Relaxed structures from a DFT study of Al substituting for Ru at the Σ3 (111)[1-10] symmetric tilt grain boundary in CsCl-type RuAl

They can include metastable forms and reference structures, such as a clean host or a free molecule. Learned potentials proposed many of the starting structures, and made any amorphous part.

A periodic cell (57 Al and 55 Ru atoms), relaxed in r2SCAN with the first 20 atoms held:
112
Lattice="8.4373 0 0 4.2186 7.3069 0 0 0 24.9677" pbc="T T T"
Al 4.219 1.218 0
Al 8.437 1.218 0
Al 6.328 4.871 0
Al 10.547 4.871 0
Ru 2.109 0 1.16
Ru 6.328 0 1.16
Ru 4.219 3.653 1.16
Ru 8.437 3.653 1.16
Al 2.109 2.436 1.958
Al 6.328 2.436 1.958
Al 4.219 6.089 1.958
Al 8.437 6.089 1.958
Al 2.109 2.436 23.01
Al 6.328 2.436 23.01
Al 4.219 6.089 23.01
Al 8.437 6.089 23.01
Ru 2.109 0 23.808
Ru 6.328 0 23.808
Ru 4.219 3.653 23.808
Ru 8.437 3.653 23.808
Ru 4.22 1.218 2.613
Ru 8.436 1.218 2.612
Ru 6.328 4.869 2.612
Ru 10.546 4.87 2.609
Al 6.328 7.305 3.737
Al 4.218 3.652 3.752
Al 8.438 3.652 3.752
Al 10.547 7.305 3.752
Ru 2.11 2.433 4.486
Ru 6.329 2.435 4.486
Ru 4.22 6.089 4.486
Ru 8.437 6.089 4.486
Al 4.225 1.221 5.355
Al 8.432 1.221 5.355
Al 6.328 4.864 5.355
Al 10.547 4.87 5.355
Ru 2.11 0 6.215
Ru 4.209 3.66 6.242
Ru 8.448 3.66 6.242
Ru 10.547 7.294 6.242
Al 2.11 2.431 7.119
Al 6.328 2.437 7.093
Al 4.225 6.093 7.119
Al 8.432 6.093 7.119
Ru 4.215 1.217 7.976
Ru 8.441 1.218 7.977
Ru 6.328 4.877 7.977
Ru 10.547 4.873 8.004
Al 2.11 0.002 8.677
Al 6.328 0 8.742
Al 4.217 3.657 8.742
Al 8.44 3.657 8.743
Ru 6.329 2.437 9.756
Ru 2.11 2.356 9.919
Ru 4.29 6.131 9.921
Ru 8.367 6.132 9.92
Al 4.313 1.274 10.476
Al 8.345 1.274 10.476
Al 6.33 4.765 10.477
Al 10.546 4.872 10.54
Al 2.11 0.002 11.25
Ru 4.203 3.665 11.356
Ru 8.455 3.665 11.358
Ru 10.548 7.288 11.355
Al 6.328 2.438 12.41
Al 2.109 2.38 12.55
Al 4.272 6.123 12.554
Al 8.386 6.123 12.554
Ru 2.11 0.003 13.648
Ru 6.328 0.016 13.669
Ru 4.231 3.646 13.671
Ru 8.424 3.647 13.672
Al 4.191 1.201 14.433
Al 8.465 1.201 14.433
Al 6.327 4.907 14.434
Al 10.546 4.874 14.463
Ru 6.328 2.438 15.064
Ru 2.109 2.47 15.148
Ru 4.19 6.073 15.152
Ru 8.465 6.073 15.153
Al 2.109 0.001 16.209
Al 6.328 0.003 16.252
Al 4.22 3.654 16.254
Al 8.436 3.654 16.254
Ru 4.218 1.219 16.979
Ru 8.437 1.219 16.979
Ru 6.328 4.873 16.98
Ru 10.547 4.872 17.015
Al 6.328 2.436 17.843
Al 2.109 2.433 17.856
Al 4.222 6.092 17.856
Al 8.435 6.092 17.856
Ru 2.11 0 18.721
Ru 6.328 0.002 18.737
Ru 4.221 3.652 18.737
Ru 8.434 3.652 18.738
Al 4.217 1.216 19.609
Al 8.439 1.216 19.609
Al 6.328 4.873 19.61
Al 10.546 4.87 19.622
Ru 2.109 2.433 20.481
Ru 6.328 2.434 20.478
Ru 4.219 6.088 20.481
Ru 8.436 6.088 20.481
Al 4.219 3.651 21.223
Al 8.437 3.652 21.223
Al 6.328 7.305 21.216
Al 10.546 7.306 21.223
Ru 4.219 1.217 22.353
Ru 8.437 1.217 22.352
Ru 6.328 4.871 22.352
Ru 10.547 4.87 22.354

A periodic cell (57 Al and 55 Ru atoms), relaxed in r2SCAN with the first 20 atoms held:
112
Lattice="8.4373 0 0 4.2186 7.3069 0 0 0 24.9677" pbc="T T T"
Al 4.219 1.218 0
Al 8.437 1.218 0
Al 6.328 4.871 0
Al 10.547 4.871 0
Ru 2.109 0 1.16
Ru 6.328 0 1.16
Ru 4.219 3.653 1.16
Ru 8.437 3.653 1.16
Al 2.109 2.436 1.958
Al 6.328 2.436 1.958
Al 4.219 6.089 1.958
Al 8.437 6.089 1.958
Al 2.109 2.436 23.01
Al 6.328 2.436 23.01
Al 4.219 6.089 23.01
Al 8.437 6.089 23.01
Ru 2.109 0 23.808
Ru 6.328 0 23.808
Ru 4.219 3.653 23.808
Ru 8.437 3.653 23.808
Ru 4.222 1.215 2.606
Ru 8.434 1.215 2.606
Ru 6.328 4.871 2.614
Ru 10.547 4.875 2.606
Al 4.225 3.656 3.749
Al 8.432 3.656 3.749
Al 6.328 7.3 3.749
Al 10.547 7.306 3.76
Ru 2.11 2.435 4.451
Ru 6.328 2.424 4.495
Ru 4.209 6.095 4.495
Ru 8.447 6.095 4.494
Al 6.328 4.871 5.326
Al 4.217 1.219 5.371
Al 8.44 1.219 5.371
Al 10.547 4.869 5.371
Ru 2.11 -0.001 6.235
Ru 4.221 3.654 6.235
Ru 8.436 3.654 6.235
Ru 6.328 0.001 6.269
Al 2.11 2.437 6.96
Al 6.328 2.412 7.122
Al 4.197 6.103 7.121
Al 8.46 6.103 7.121
Ru 6.328 4.873 7.921
Ru 4.153 1.258 8.065
Ru 8.504 1.258 8.064
Ru 10.547 4.797 8.063
Al 4.323 3.716 8.71
Al 8.334 3.716 8.709
Al 6.328 7.189 8.709
Al 6.329 0.002 8.8
Al 2.11 2.438 9.756
Ru 6.33 2.454 9.812
Ru 4.235 6.082 9.812
Ru 8.423 6.082 9.813
Al 6.329 4.872 10.512
Al 4.311 1.167 10.617
Al 8.348 1.166 10.616
Al 10.548 4.977 10.614
Ru 2.111 0.105 11.278
Ru 4.13 3.603 11.278
Ru 8.53 3.601 11.277
Ru 6.329 0.001 11.445
Al 6.329 2.457 12.445
Al 4.235 6.083 12.445
Al 8.423 6.082 12.446
Al 2.111 2.439 12.578
Ru 4.24 3.665 13.634
Ru 8.418 3.665 13.632
Ru 6.328 7.285 13.633
Ru 6.329 0 13.757
Al 6.329 4.872 14.447
Al 4.182 1.239 14.455
Al 8.475 1.239 14.455
Al 10.547 4.829 14.454
Ru 6.328 2.406 15.098
Ru 4.194 6.104 15.098
Ru 8.463 6.104 15.099
Ru 2.11 2.436 15.176
Al 4.221 3.655 16.224
Al 8.436 3.655 16.223
Al 6.329 7.305 16.224
Al 6.329 0.002 16.296
Ru 4.219 1.219 16.993
Ru 8.439 1.219 16.993
Ru 6.328 4.871 16.968
Ru 10.547 4.871 16.993
Al 6.329 2.438 17.849
Al 4.222 6.088 17.85
Al 8.435 6.087 17.849
Al 2.11 2.436 17.863
Ru 4.222 3.654 18.725
Ru 8.436 3.654 18.725
Ru 6.329 7.305 18.726
Ru 10.547 7.306 18.75
Al 4.217 1.218 19.616
Al 8.44 1.218 19.616
Al 6.329 4.87 19.605
Al 10.547 4.867 19.616
Ru 2.11 2.434 20.483
Ru 6.328 2.434 20.48
Ru 4.22 6.087 20.481
Ru 8.437 6.087 20.481
Al 4.22 3.652 21.217
Al 8.437 3.652 21.217
Al 6.328 7.304 21.217
Al 10.547 7.305 21.229
Ru 4.219 1.217 22.354
Ru 8.438 1.217 22.354
Ru 6.328 4.871 22.354
Ru 10.547 4.87 22.354

A periodic cell (56 Al and 56 Ru atoms), relaxed in r2SCAN with the first 20 atoms held:
112
Lattice="8.4373 0 0 4.2186 7.3069 0 0 0 24.9677" pbc="T T T"
Al 4.219 1.218 0
Al 8.437 1.218 0
Al 6.328 4.871 0
Al 10.547 4.871 0
Ru 2.109 0 1.16
Ru 6.328 0 1.16
Ru 4.219 3.653 1.16
Ru 8.437 3.653 1.16
Al 2.109 2.436 1.958
Al 6.328 2.436 1.958
Al 4.219 6.089 1.958
Al 8.437 6.089 1.958
Al 2.109 2.436 23.01
Al 6.328 2.436 23.01
Al 4.219 6.089 23.01
Al 8.437 6.089 23.01
Ru 2.109 0 23.808
Ru 6.328 0 23.808
Ru 4.219 3.653 23.808
Ru 8.437 3.653 23.808
Ru 4.223 1.222 2.611
Ru 8.433 1.221 2.611
Ru 6.328 4.873 2.618
Ru 10.546 4.877 2.608
Al 2.11 0 3.741
Al 6.328 0.008 3.755
Al 4.224 3.665 3.753
Al 8.432 3.665 3.753
Ru 2.11 2.442 4.452
Ru 6.328 2.435 4.497
Ru 4.214 6.106 4.491
Ru 8.443 6.106 4.49
Al 6.328 4.879 5.329
Al 10.547 4.88 5.343
Al 4.219 1.234 5.372
Al 8.438 1.234 5.371
Ru 2.11 0.013 6.224
Ru 4.213 3.674 6.246
Ru 8.443 3.674 6.246
Ru 6.328 0.005 6.26
Al 2.11 2.462 6.961
Al 6.328 2.422 7.121
Al 4.205 6.117 7.114
Al 8.451 6.117 7.114
Ru 6.328 4.873 7.929
Ru 4.144 1.276 8.066
Ru 8.512 1.276 8.065
Ru 10.546 4.846 8.067
Al 4.304 3.732 8.74
Al 8.352 3.731 8.739
Al 6.328 7.2 8.693
Al 6.328 0.023 8.762
Al 2.11 2.408 9.69
Ru 6.329 2.442 9.841
Ru 4.243 6.105 9.784
Ru 8.413 6.105 9.784
Al 6.329 4.883 10.503
Al 4.308 1.179 10.621
Al 8.35 1.179 10.62
Ru 10.548 4.775 10.737
Ru 2.111 0.095 11.277
Ru 4.17 3.623 11.341
Ru 8.488 3.622 11.339
Ru 10.548 7.18 11.358
Al 4.248 6.067 12.446
Al 8.41 6.066 12.447
Al 6.33 2.404 12.477
Al 2.11 2.441 12.55
Ru 6.329 7.291 13.63
Ru 4.259 3.643 13.675
Ru 8.4 3.643 13.673
Ru 10.548 7.289 13.683
Al 10.547 4.829 14.44
Al 4.204 1.208 14.458
Al 8.453 1.208 14.458
Al 6.329 4.876 14.468
Ru 6.328 2.409 15.121
Ru 4.2 6.078 15.108
Ru 8.457 6.079 15.109
Ru 2.11 2.424 15.154
Al 8.438 3.642 16.249
Al 6.329 7.293 16.225
Al 4.219 3.642 16.25
Al 10.547 7.3 16.259
Ru 4.217 1.206 16.994
Ru 8.441 1.205 16.993
Ru 6.328 4.863 16.985
Ru 10.547 4.864 16.99
Al 2.11 2.429 17.861
Al 6.329 2.427 17.853
Al 4.219 6.079 17.852
Al 8.438 6.079 17.852
Ru 4.221 3.646 18.736
Ru 8.436 3.646 18.736
Ru 6.328 7.299 18.727
Ru 10.547 7.3 18.739
Al 4.218 1.21 19.617
Al 8.439 1.21 19.616
Al 6.329 4.866 19.613
Al 10.547 4.864 19.611
Ru 2.11 2.43 20.483
Ru 6.328 2.43 20.482
Ru 4.219 6.082 20.482
Ru 8.438 6.082 20.482
Al 4.22 3.647 21.223
Al 8.437 3.647 21.222
Al 6.329 7.301 21.218
Al 10.547 7.302 21.223
Ru 4.219 1.214 22.355
Ru 8.437 1.215 22.355
Ru 6.329 4.87 22.355
Ru 10.547 4.869 22.354

A periodic cell (56 Al and 56 Ru atoms), relaxed in r2SCAN with the first 20 atoms held:
112
Lattice="8.4373 0 0 4.2186 7.3069 0 0 0 24.9677" pbc="T T T"
Al 4.219 1.218 0
Al 8.437 1.218 0
Al 6.328 4.871 0
Al 10.547 4.871 0
Ru 2.109 0 1.16
Ru 6.328 0 1.16
Ru 4.219 3.653 1.16
Ru 8.437 3.653 1.16
Al 2.109 2.436 1.958
Al 6.328 2.436 1.958
Al 4.219 6.089 1.958
Al 8.437 6.089 1.958
Al 2.109 2.436 23.01
Al 6.328 2.436 23.01
Al 4.219 6.089 23.01
Al 8.437 6.089 23.01
Ru 2.109 0 23.808
Ru 6.328 0 23.808
Ru 4.219 3.653 23.808
Ru 8.437 3.653 23.808
Ru 4.219 1.217 2.614
Ru 8.437 1.217 2.615
Ru 6.328 4.87 2.615
Ru 10.547 4.87 2.614
Al 4.219 3.651 3.752
Al 8.438 3.652 3.752
Al 6.328 7.305 3.752
Al 10.547 7.305 3.752
Ru 2.11 2.434 4.49
Ru 6.328 2.434 4.49
Ru 4.219 6.087 4.49
Ru 8.438 6.087 4.49
Al 4.219 1.217 5.362
Al 8.438 1.217 5.362
Al 6.328 4.87 5.362
Al 10.547 4.87 5.362
Ru 2.11 0 6.242
Ru 6.328 0 6.242
Ru 4.219 3.654 6.242
Ru 8.438 3.654 6.242
Al 2.11 2.437 7.122
Al 6.329 2.437 7.123
Al 4.219 6.09 7.123
Al 8.438 6.09 7.123
Ru 4.219 1.22 7.994
Ru 8.438 1.22 7.994
Ru 6.328 4.873 7.994
Ru 10.547 4.873 7.994
Al 2.11 0.002 8.733
Al 6.328 0.003 8.733
Al 4.22 3.656 8.733
Al 8.438 3.656 8.733
Ru 2.11 2.437 9.869
Ru 6.329 2.438 9.871
Ru 4.219 6.09 9.869
Ru 8.438 6.091 9.87
Al 4.22 1.219 10.528
Al 8.438 1.218 10.528
Al 6.329 4.873 10.528
Al 10.547 4.871 10.527
Ru 2.111 0.001 11.323
Ru 6.329 0 11.323
Ru 4.22 3.654 11.323
Ru 8.437 3.653 11.323
Al 2.109 2.439 12.484
Al 6.327 2.437 12.485
Al 4.22 6.092 12.484
Al 8.437 6.092 12.484
Ru 2.109 0.001 13.645
Ru 6.327 -0.001 13.644
Ru 4.218 3.654 13.644
Ru 8.436 3.653 13.644
Al 4.219 1.218 14.441
Al 8.437 1.218 14.441
Al 6.327 4.873 14.441
Al 10.545 4.871 14.44
Ru 2.109 2.437 15.098
Ru 6.328 2.437 15.098
Ru 4.217 6.09 15.098
Ru 8.437 6.09 15.098
Al 2.109 0.002 16.235
Al 6.327 0.002 16.235
Al 4.218 3.656 16.235
Al 8.437 3.656 16.235
Ru 4.218 1.22 16.974
Ru 8.437 1.22 16.974
Ru 6.327 4.873 16.974
Ru 10.546 4.873 16.974
Al 2.109 2.437 17.846
Al 6.328 2.437 17.845
Al 4.218 6.09 17.846
Al 8.437 6.09 17.846
Ru 2.109 0 18.726
Ru 6.328 0 18.726
Ru 4.218 3.654 18.726
Ru 8.437 3.654 18.726
Al 4.218 1.217 19.606
Al 8.437 1.217 19.606
Al 6.328 4.87 19.606
Al 10.546 4.87 19.606
Ru 2.109 2.434 20.478
Ru 6.328 2.434 20.478
Ru 4.218 6.087 20.478
Ru 8.437 6.087 20.478
Al 4.218 3.652 21.216
Al 8.437 3.652 21.216
Al 6.328 7.305 21.216
Al 10.546 7.305 21.216
Ru 4.218 1.217 22.354
Ru 8.437 1.217 22.353
Ru 6.328 4.87 22.353
Ru 10.547 4.87 22.353

A slab (56 Al and 56 Ru atoms, net moment 9 μB), relaxed in r2SCAN with the first 20 atoms held:
112
Lattice="8.4373 0 0 4.2186 7.3069 0 0 0 36.33" pbc="T T F"
Al 2.105 2.442 15.773
Al 6.324 2.442 15.773
Al 4.214 6.095 15.773
Al 8.433 6.095 15.773
Ru 2.105 0.006 16.574
Ru 6.324 0.006 16.574
Ru 4.214 3.659 16.574
Ru 8.433 3.659 16.574
Al 4.214 1.224 17.731
Al 8.433 1.224 17.731
Al 6.324 4.877 17.731
Al 10.542 4.877 17.731
Ru 2.105 0.006 18.892
Ru 6.324 0.006 18.892
Ru 4.214 3.659 18.892
Ru 8.433 3.659 18.892
Al 2.105 2.442 19.678
Al 6.324 2.442 19.678
Al 4.214 6.095 19.678
Al 8.433 6.095 19.678
Ru 4.05 3.62 6.49
Ru 8.268 3.62 6.49
Ru 6.489 7.274 6.489
Ru 10.707 7.273 6.49
Al 4.37 1.215 7.217
Al 8.588 1.215 7.216
Al 6.168 4.869 7.216
Al 10.387 4.868 7.216
Ru 2.209 2.452 7.918
Ru 6.428 2.453 7.918
Ru 4.11 6.106 7.919
Ru 8.329 6.106 7.918
Al 2.06 0.01 8.976
Al 6.278 0.011 8.976
Al 4.259 3.664 8.976
Al 8.478 3.664 8.976
Ru 4.207 1.226 9.763
Ru 8.425 1.226 9.762
Ru 6.331 4.88 9.763
Ru 10.55 4.88 9.763
Al 2.102 2.443 10.618
Al 6.321 2.443 10.619
Al 4.217 6.097 10.619
Al 8.435 6.097 10.619
Ru 2.104 0.005 11.483
Ru 6.322 0.005 11.483
Ru 4.215 3.659 11.483
Ru 8.434 3.659 11.483
Al 4.215 1.224 12.383
Al 8.434 1.224 12.383
Al 6.323 4.878 12.383
Al 10.541 4.878 12.383
Ru 2.107 2.442 13.242
Ru 6.325 2.442 13.242
Ru 4.212 6.095 13.242
Ru 8.431 6.095 13.242
Al 2.103 0.006 13.98
Al 6.322 0.006 13.98
Al 4.216 3.66 13.98
Al 8.434 3.66 13.98
Ru 4.213 1.224 15.11
Ru 8.432 1.224 15.11
Ru 6.324 4.878 15.11
Ru 10.543 4.878 15.11
Ru 4.214 1.224 20.355
Ru 8.433 1.224 20.355
Ru 6.323 4.878 20.355
Ru 10.542 4.878 20.355
Al 2.105 0.005 21.484
Al 6.324 0.005 21.484
Al 4.214 3.659 21.484
Al 8.433 3.659 21.484
Ru 2.105 2.441 22.214
Ru 6.324 2.441 22.214
Ru 4.214 6.095 22.214
Ru 8.433 6.095 22.214
Al 4.214 1.224 23.081
Al 8.433 1.224 23.081
Al 6.324 4.877 23.081
Al 10.542 4.877 23.081
Ru 2.105 0.006 23.981
Ru 6.324 0.006 23.981
Ru 4.214 3.659 23.981
Ru 8.433 3.659 23.981
Al 2.105 2.441 24.809
Al 6.323 2.441 24.809
Al 4.214 6.094 24.809
Al 8.433 6.094 24.809
Ru 4.214 1.222 25.696
Ru 8.433 1.222 25.696
Ru 6.324 4.876 25.696
Ru 10.542 4.876 25.696
Al 2.105 0.004 26.571
Al 6.323 0.004 26.571
Al 4.214 3.658 26.571
Al 8.433 3.658 26.571
Ru 2.105 2.44 27.387
Ru 6.324 2.44 27.387
Ru 4.214 6.093 27.387
Ru 8.433 6.093 27.387
Al 4.214 1.222 28.251
Al 8.433 1.222 28.251
Al 6.324 4.876 28.251
Al 10.542 4.876 28.251
Ru 2.105 0.004 29.178
Ru 6.324 0.004 29.178
Ru 4.214 3.658 29.178
Ru 8.433 3.658 29.178
Al 2.105 2.438 29.837
Al 6.323 2.438 29.837
Al 4.214 6.092 29.837
Al 8.433 6.092 29.837

A slab (57 Al and 55 Ru atoms, net moment 5.9 μB), relaxed in r2SCAN with the first 20 atoms held:
112
Lattice="8.4373 0 0 4.2186 7.3069 0 0 0 36.33" pbc="T T F"
Al 2.105 2.441 15.773
Al 6.323 2.441 15.773
Al 4.214 6.095 15.773
Al 8.433 6.095 15.773
Ru 2.105 0.006 16.574
Ru 6.323 0.006 16.574
Ru 4.214 3.659 16.574
Ru 8.433 3.659 16.574
Al 4.214 1.224 17.731
Al 8.433 1.224 17.731
Al 6.323 4.877 17.731
Al 10.542 4.877 17.731
Ru 2.105 0.006 18.892
Ru 6.323 0.006 18.892
Ru 4.214 3.659 18.892
Ru 8.433 3.659 18.892
Al 2.105 2.441 19.678
Al 6.323 2.441 19.678
Al 4.214 6.095 19.678
Al 8.433 6.095 19.678
Al 2.105 0.004 6.519
Ru 4.097 3.56 6.456
Ru 8.41 3.81 6.459
Ru 10.685 7.263 6.457
Al 4.366 1.162 7.236
Al 8.412 1.386 7.235
Al 6.194 4.774 7.234
Al 10.545 4.879 7.261
Ru 2.178 2.393 7.849
Ru 8.354 6.056 7.847
Ru 4.222 6.184 7.847
Ru 6.325 2.44 7.999
Al 6.303 0.005 8.951
Al 8.442 3.642 8.952
Al 4.225 3.678 8.95
Al 2.105 0.007 9.089
Ru 4.207 1.219 9.753
Ru 8.442 1.22 9.753
Ru 6.322 4.887 9.752
Ru 10.542 4.877 9.776
Al 2.106 2.435 10.609
Al 6.324 2.442 10.623
Al 4.22 6.099 10.608
Al 8.427 6.098 10.608
Ru 2.105 0.006 11.53
Ru 4.208 3.665 11.474
Ru 8.441 3.662 11.474
Ru 10.54 7.305 11.474
Al 4.221 1.229 12.377
Al 8.425 1.228 12.377
Al 6.324 4.869 12.377
Al 10.542 4.877 12.396
Ru 2.106 2.439 13.241
Ru 6.324 2.442 13.238
Ru 4.217 6.098 13.241
Ru 8.429 6.096 13.241
Al 2.105 0.006 14.004
Al 6.323 0.004 13.974
Al 4.213 3.661 13.973
Al 8.435 3.659 13.974
Ru 4.217 1.226 15.11
Ru 8.429 1.226 15.111
Ru 6.324 4.873 15.111
Ru 10.542 4.877 15.115
Ru 4.214 1.224 20.355
Ru 8.432 1.224 20.354
Ru 6.324 4.877 20.354
Ru 10.542 4.877 20.355
Al 2.105 0.005 21.482
Al 6.323 0.005 21.484
Al 4.214 3.659 21.484
Al 8.433 3.659 21.484
Ru 2.105 2.441 22.214
Ru 6.323 2.441 22.214
Ru 4.214 6.095 22.214
Ru 8.432 6.095 22.214
Al 4.214 1.224 23.08
Al 8.433 1.223 23.08
Al 6.323 4.877 23.08
Al 10.542 4.877 23.08
Ru 2.105 0.006 23.98
Ru 6.323 0.005 23.98
Ru 4.214 3.659 23.981
Ru 8.433 3.659 23.981
Al 2.105 2.441 24.809
Al 6.323 2.441 24.809
Al 4.214 6.094 24.809
Al 8.432 6.094 24.809
Ru 4.214 1.222 25.696
Ru 8.433 1.222 25.696
Ru 6.323 4.875 25.696
Ru 10.542 4.876 25.696
Al 2.105 0.004 26.57
Al 6.323 0.004 26.571
Al 4.214 3.658 26.571
Al 8.433 3.658 26.571
Ru 2.105 2.439 27.387
Ru 6.323 2.439 27.387
Ru 4.214 6.093 27.387
Ru 8.433 6.093 27.387
Al 4.214 1.222 28.251
Al 8.433 1.222 28.25
Al 6.323 4.875 28.25
Al 10.542 4.876 28.25
Ru 2.105 0.004 29.177
Ru 6.323 0.004 29.177
Ru 4.214 3.658 29.178
Ru 8.433 3.658 29.178
Al 2.105 2.438 29.837
Al 6.323 2.438 29.837
Al 4.214 6.092 29.837
Al 8.432 6.092 29.837

A slab (57 Al and 55 Ru atoms, net moment 5.5 μB), relaxed in r2SCAN with the first 20 atoms held:
112
Lattice="8.4373 0 0 4.2186 7.3069 0 0 0 36.33" pbc="T T F"
Al 2.105 2.441 15.773
Al 6.323 2.441 15.773
Al 4.214 6.095 15.773
Al 8.433 6.095 15.773
Ru 2.105 0.006 16.574
Ru 6.323 0.006 16.574
Ru 4.214 3.659 16.574
Ru 8.433 3.659 16.574
Al 4.214 1.224 17.731
Al 8.433 1.224 17.731
Al 6.323 4.877 17.731
Al 10.542 4.877 17.731
Ru 2.105 0.006 18.892
Ru 6.323 0.006 18.892
Ru 4.214 3.659 18.892
Ru 8.433 3.659 18.892
Al 2.105 2.441 19.678
Al 6.323 2.441 19.678
Al 4.214 6.095 19.678
Al 8.433 6.095 19.678
Al 2.105 2.439 5.686
Ru 2.104 0.015 6.413
Ru 4.202 3.656 6.407
Ru 8.445 3.655 6.407
Ru 6.323 0.006 6.561
Al 4.133 1.272 7.231
Al 8.513 1.272 7.231
Al 10.541 4.785 7.233
Al 6.324 4.873 7.208
Ru 6.323 2.375 7.89
Ru 4.159 6.129 7.887
Ru 8.487 6.129 7.888
Ru 2.105 2.442 8.157
Al 4.227 3.668 8.921
Al 8.42 3.668 8.921
Al 6.323 7.3 8.924
Al 6.323 0.006 9.022
Ru 6.323 4.878 9.735
Ru 4.217 1.224 9.785
Ru 8.43 1.224 9.785
Ru 10.542 4.88 9.786
Al 6.323 2.45 10.601
Al 4.221 6.092 10.6
Al 8.426 6.092 10.6
Al 2.105 2.442 10.689
Ru 6.323 0.006 11.5
Ru 4.222 3.664 11.471
Ru 8.425 3.664 11.471
Ru 6.323 7.304 11.472
Al 4.209 1.227 12.393
Al 8.438 1.227 12.393
Al 6.323 4.878 12.372
Al 10.542 4.871 12.393
Ru 6.323 2.441 13.237
Ru 4.213 6.096 13.237
Ru 8.434 6.096 13.237
Ru 2.105 2.442 13.255
Al 2.105 0.001 13.975
Al 6.323 0.006 13.991
Al 4.218 3.662 13.975
Al 8.428 3.662 13.975
Ru 4.213 1.224 15.108
Ru 8.433 1.224 15.109
Ru 6.324 4.878 15.107
Ru 10.542 4.877 15.109
Ru 4.212 1.222 20.351
Ru 8.435 1.222 20.351
Ru 6.324 4.88 20.351
Ru 10.542 4.877 20.35
Al 2.105 0.004 21.486
Al 6.323 0.006 21.483
Al 4.215 3.657 21.484
Al 8.431 3.657 21.484
Ru 2.105 2.436 22.216
Ru 6.323 2.441 22.208
Ru 4.218 6.097 22.216
Ru 8.428 6.097 22.216
Al 4.217 1.225 23.084
Al 8.43 1.225 23.084
Al 6.323 4.874 23.084
Al 10.542 4.876 23.05
Ru 2.105 0.005 23.989
Ru 4.206 3.664 23.98
Ru 8.44 3.664 23.98
Ru 10.542 7.303 23.98
Al 2.105 2.433 24.837
Al 6.323 2.441 24.785
Al 4.221 6.099 24.837
Al 8.425 6.099 24.837
Ru 10.542 4.877 25.63
Ru 4.199 1.216 25.697
Ru 8.448 1.216 25.697
Ru 6.323 4.893 25.698
Al 6.323 0.007 26.533
Al 4.213 3.659 26.536
Al 8.434 3.659 26.536
Al 2.105 0.005 26.589
Ru 6.323 2.442 27.334
Ru 2.105 2.421 27.489
Ru 4.23 6.105 27.489
Ru 8.416 6.105 27.489
Al 10.542 4.876 28.082
Al 4.208 1.221 28.24
Al 8.438 1.221 28.24
Al 6.323 4.884 28.24
Ru 6.323 0.07 29.107
Ru 4.272 3.626 29.111
Ru 8.375 3.626 29.111
Al 6.323 2.44 29.887
Al 2.105 3.033 29.996
Al 3.703 5.799 29.995
Al 8.943 5.799 29.995

A slab (56 Al and 56 Ru atoms, net moment 9 μB), relaxed in r2SCAN with the first 20 atoms held:
112
Lattice="8.4373 0 0 4.2186 7.3069 0 0 0 36.33" pbc="T T F"
Al 2.105 2.441 15.773
Al 6.323 2.441 15.773
Al 4.214 6.095 15.773
Al 8.433 6.095 15.773
Ru 2.105 0.006 16.574
Ru 6.323 0.006 16.574
Ru 4.214 3.659 16.574
Ru 8.433 3.659 16.574
Al 4.214 1.224 17.731
Al 8.433 1.224 17.731
Al 6.323 4.877 17.731
Al 10.542 4.877 17.731
Ru 2.105 0.006 18.892
Ru 6.323 0.006 18.892
Ru 4.214 3.659 18.892
Ru 8.433 3.659 18.892
Al 2.105 2.441 19.678
Al 6.323 2.441 19.678
Al 4.214 6.095 19.678
Al 8.433 6.095 19.678
Ru 6.272 0.168 6.49
Ru 8.549 3.533 6.491
Ru 4.162 3.82 6.491
Ru 6.438 7.187 6.491
Al 8.517 1.091 7.218
Al 4.141 1.362 7.217
Al 6.407 4.743 7.215
Al 10.469 5.017 7.216
Ru 6.366 2.345 7.919
Ru 2.042 2.528 7.919
Ru 4.258 5.998 7.918
Ru 8.369 6.18 7.918
Al 2.078 0.046 8.977
Al 4.233 3.619 8.977
Al 8.406 3.698 8.977
Al 10.562 7.272 8.976
Ru 4.216 1.217 9.763
Ru 8.426 1.231 9.763
Ru 6.317 4.884 9.762
Ru 10.544 4.87 9.763
Al 2.105 2.44 10.619
Al 6.321 2.444 10.619
Al 4.212 6.097 10.619
Al 8.433 6.093 10.619
Ru 2.104 0.008 11.483
Ru 6.325 0.005 11.483
Ru 4.215 3.659 11.483
Ru 8.432 3.661 11.483
Al 4.214 1.225 12.383
Al 8.433 1.224 12.384
Al 6.324 4.877 12.383
Al 10.542 4.878 12.383
Ru 2.104 2.444 13.242
Ru 6.324 2.44 13.242
Ru 4.215 6.094 13.242
Ru 8.432 6.098 13.242
Al 2.104 0.007 13.98
Al 6.324 0.005 13.98
Al 4.215 3.659 13.98
Al 8.432 3.661 13.98
Ru 4.215 1.224 15.11
Ru 8.432 1.225 15.111
Ru 6.323 4.878 15.111
Ru 10.543 4.877 15.11
Ru 4.214 1.224 20.355
Ru 8.433 1.224 20.355
Ru 6.324 4.877 20.354
Ru 10.542 4.877 20.354
Al 2.105 0.005 21.484
Al 6.323 0.005 21.484
Al 4.214 3.659 21.483
Al 8.433 3.659 21.484
Ru 2.105 2.441 22.214
Ru 6.323 2.441 22.214
Ru 4.214 6.095 22.214
Ru 8.433 6.095 22.214
Al 4.214 1.224 23.08
Al 8.433 1.223 23.08
Al 6.323 4.877 23.08
Al 10.542 4.877 23.08
Ru 2.105 0.005 23.98
Ru 6.323 0.006 23.98
Ru 4.214 3.659 23.98
Ru 8.433 3.659 23.98
Al 2.105 2.441 24.809
Al 6.323 2.441 24.809
Al 4.214 6.094 24.809
Al 8.433 6.094 24.809
Ru 4.214 1.222 25.696
Ru 8.433 1.222 25.696
Ru 6.323 4.876 25.696
Ru 10.542 4.876 25.696
Al 2.105 0.004 26.571
Al 6.323 0.004 26.571
Al 4.214 3.658 26.571
Al 8.433 3.658 26.571
Ru 2.105 2.439 27.387
Ru 6.323 2.44 27.387
Ru 4.214 6.093 27.387
Ru 8.433 6.093 27.387
Al 4.214 1.222 28.251
Al 8.432 1.222 28.251
Al 6.323 4.876 28.251
Al 10.542 4.875 28.251
Ru 2.105 0.005 29.178
Ru 6.323 0.004 29.178
Ru 4.215 3.657 29.177
Ru 8.432 3.657 29.177
Al 2.105 2.439 29.837
Al 6.324 2.437 29.837
Al 4.215 6.091 29.837
Al 8.432 6.091 29.837
